Relaxed surfaces of SiGe (F-43m)

Miller indices refer to the conventional cell with roughly a = 5.5 Å. A slab's termination, or an adsorbate's site, needn't be the most stable one. Unless it was free, the lattice is the bulk crystal's, which may come from another functional.

A (100) slab (12 Ge and 12 Si atoms), relaxed in r2SCAN with the first 8 atoms held:
24
Lattice="3.9214 0 0 0 7.8428 0 0 0 29.1507" pbc="T T F"
Ge 0 1.961 12.496
Ge 0 5.882 12.496
Si 1.961 1.961 13.882
Si 1.961 5.882 13.882
Ge 1.961 0 15.269
Ge 1.961 3.921 15.269
Si 0 0 16.655
Si 0 3.921 16.655
Ge 0 2.362 6.757
Ge 0 4.716 7.467
Si 1.961 2.049 8.224
Si 1.961 5.781 8.317
Ge 1.961 0.024 9.592
Ge 1.961 3.827 9.836
Si 0 7.836 11.036
Si 0 3.924 11.175
Ge 0 5.879 17.976
Ge 0 1.966 18.112
Si 1.961 5.943 19.319
Si 1.961 1.942 19.549
Ge 1.961 3.998 20.859
Ge 1.961 7.754 20.888
Si 0 5.13 21.562
Si 0 7.309 22.279

A (110) slab (8 Ge and 8 Si atoms), relaxed in r2SCAN:
16
Lattice="3.9214 0 0 0 5.5457 0 0 0 27.6249" pbc="T T F"
Ge 1.961 1.512 6.68
Si 0 0.361 7.453
Si 1.961 2.663 8.845
Ge 0 4.054 8.916
Ge 1.961 1.328 10.851
Si 0 5.479 10.881
Si 1.961 2.703 12.823
Ge 0 4.088 12.844
Ge 1.961 1.315 14.781
Si 0 5.476 14.802
Si 1.961 2.707 16.744
Ge 0 4.101 16.774
Ge 1.961 1.281 18.709
Si 0 5.436 18.78
Si 1.961 3.134 20.172
Ge 0 4.285 20.945

A (111) slab (5 Ge and 5 Si atoms), relaxed in r2SCAN with the first 2 atoms held:
10
Lattice="3.9214 0 0 -1.9607 3.396 0 0 0 27.5077" pbc="T T F"
Ge 0 2.264 13.354
Si 1.961 1.132 14.154
Ge 1.961 1.132 7.036
Si 0 0 7.72
Ge 0 0 10.158
Si 0 2.264 10.943
Ge 1.961 1.132 16.564
Si 0 0 17.35
Ge 0 0 19.782
Si 0 2.264 20.467

A (311) slab (9 Ge and 9 Si atoms), relaxed in r2SCAN with the first 8 atoms held:
18
Lattice="3.9214 0 0 -1.9607 6.5029 0 0 0 28.5308" pbc="T T F"
Si 1.961 0.591 11.548
Ge 0 4.729 11.966
Si 1.961 4.138 13.22
Ge 1.961 1.774 13.638
Si 0 1.182 14.892
Ge 1.961 5.321 15.31
Si 0 4.729 16.565
Ge 0 2.365 16.983
Ge 1.961 1.276 7.342
Si 0 0.019 8.117
Ge 1.961 3.949 8.55
Si 0 3.558 9.877
Ge 0 1.17 10.29
Si 1.961 1.77 18.268
Ge -0.001 5.885 18.659
Si 1.96 5.557 20.04
Ge 1.96 2.861 20.545
Si -0.002 1.444 20.56

A (211) slab (28 Ge and 28 Si atoms), relaxed in r2SCAN with the first 24 atoms held:
56
Lattice="7.8428 0 0 0 9.6055 0 0 0 28.6162" pbc="T T F"
Si 1.961 0 11.478
Si 5.882 0 11.478
Ge 1.961 7.204 11.478
Ge 5.882 7.204 11.478
Ge 0 4.002 12.61
Ge 3.921 4.002 12.61
Si 0 6.404 12.61
Si 3.921 6.404 12.61
Ge 1.961 0.8 13.742
Ge 5.882 0.8 13.742
Si 1.961 3.202 13.742
Si 5.882 3.202 13.742
Si 0 0 14.874
Si 3.921 0 14.874
Ge 0 7.204 14.874
Ge 3.921 7.204 14.874
Ge 1.961 4.002 16.006
Ge 5.882 4.002 16.006
Si 1.961 6.404 16.006
Si 5.882 6.404 16.006
Ge 0 0.8 17.138
Ge 3.921 0.8 17.138
Si 0 3.202 17.138
Si 3.921 3.202 17.138
Ge 2.02 0.669 6.59
Si 5.143 3.198 7.041
Ge 5.739 0.999 7.484
Si 2.891 2.662 7.505
Ge 3.921 6.998 7.651
Si 0.087 0.15 8.02
Si 3.801 9.372 8.035
Ge 7.832 7.415 8.536
Si 2.096 6.441 9.141
Ge 1.948 4.033 9.213
Ge 5.853 4.045 9.214
Si 5.745 6.452 9.169
Ge 3.93 0.767 10.302
Si 7.828 3.214 10.313
Ge 0.004 0.81 10.374
Si 3.923 3.195 10.375
Si 1.961 9.594 18.247
Si 5.882 9.559 18.227
Ge 5.881 7.148 18.251
Ge 1.962 7.209 18.306
Ge 0.171 4.027 19.464
Ge 3.755 4.028 19.462
Si 3.942 6.464 19.479
Si 7.824 6.463 19.476
Si 5.885 3.172 19.983
Ge 1.963 0.801 20.532
Ge 5.884 0.872 20.518
Si 1.964 3.248 20.954
Si 3.971 9.177 21.082
Si 7.797 9.179 21.082
Ge 4.554 7.037 21.802
Ge 7.212 7.038 21.797

A (210) slab (26 Ge and 26 Si atoms), relaxed in r2SCAN with the first 26 atoms held:
52
Lattice="6.7921 0 0 -2.264 10.125 0 0 0 30.0208" pbc="T T F"
Si 4.528 1.013 11.29
Si 0 6.075 11.29
Ge 3.396 3.038 11.91
Ge -1.132 8.1 11.91
Si 1.132 2.531 12.53
Si 3.396 7.594 12.53
Ge 0 4.556 13.15
Ge 2.264 9.619 13.15
Si 4.528 4.05 13.77
Si 0 9.113 13.77
Ge 1.132 1.013 14.39
Ge 3.396 6.075 14.39
Si 5.66 0.506 15.01
Si 1.132 5.569 15.01
Ge 4.528 2.531 15.63
Ge 0 7.594 15.63
Si 2.264 2.025 16.25
Si 4.528 7.088 16.25
Ge 1.132 4.05 16.87
Ge 3.396 9.113 16.87
Si 5.66 3.544 17.491
Si 1.132 8.606 17.491
Ge 2.264 0.506 18.111
Ge 4.528 5.569 18.111
Si 0 0 18.731
Si 2.264 5.063 18.731
Ge 5.921 1.399 7.096
Ge 2.356 3.787 7.846
Ge 4.198 8.92 7.949
Si 3.789 1.859 8.046
Si -0.626 7.411 8.283
Si 0.156 3.016 8.701
Si 1.841 8.027 8.766
Ge -1.074 5.141 9.336
Ge 3.294 0.017 9.466
Si 3.422 4.532 9.939
Si -1.25 9.559 10.021
Ge 2.262 6.56 10.648
Ge -0.016 1.566 10.652
Ge 5.783 2.046 19.333
Ge 1.054 7.076 19.355
Si 3.537 1.54 19.922
Si -1.23 6.546 20.103
Ge 2.434 3.528 20.581
Ge 4.43 8.727 20.719
Si 0.267 2.702 21.259
Si 2.096 8.065 21.31
Ge 0.62 10.004 21.472
Ge -0.655 4.953 22.029
Si 3.673 5.071 21.993
Si 0.748 0.409 22.294
Ge 1.81 6.3 22.992
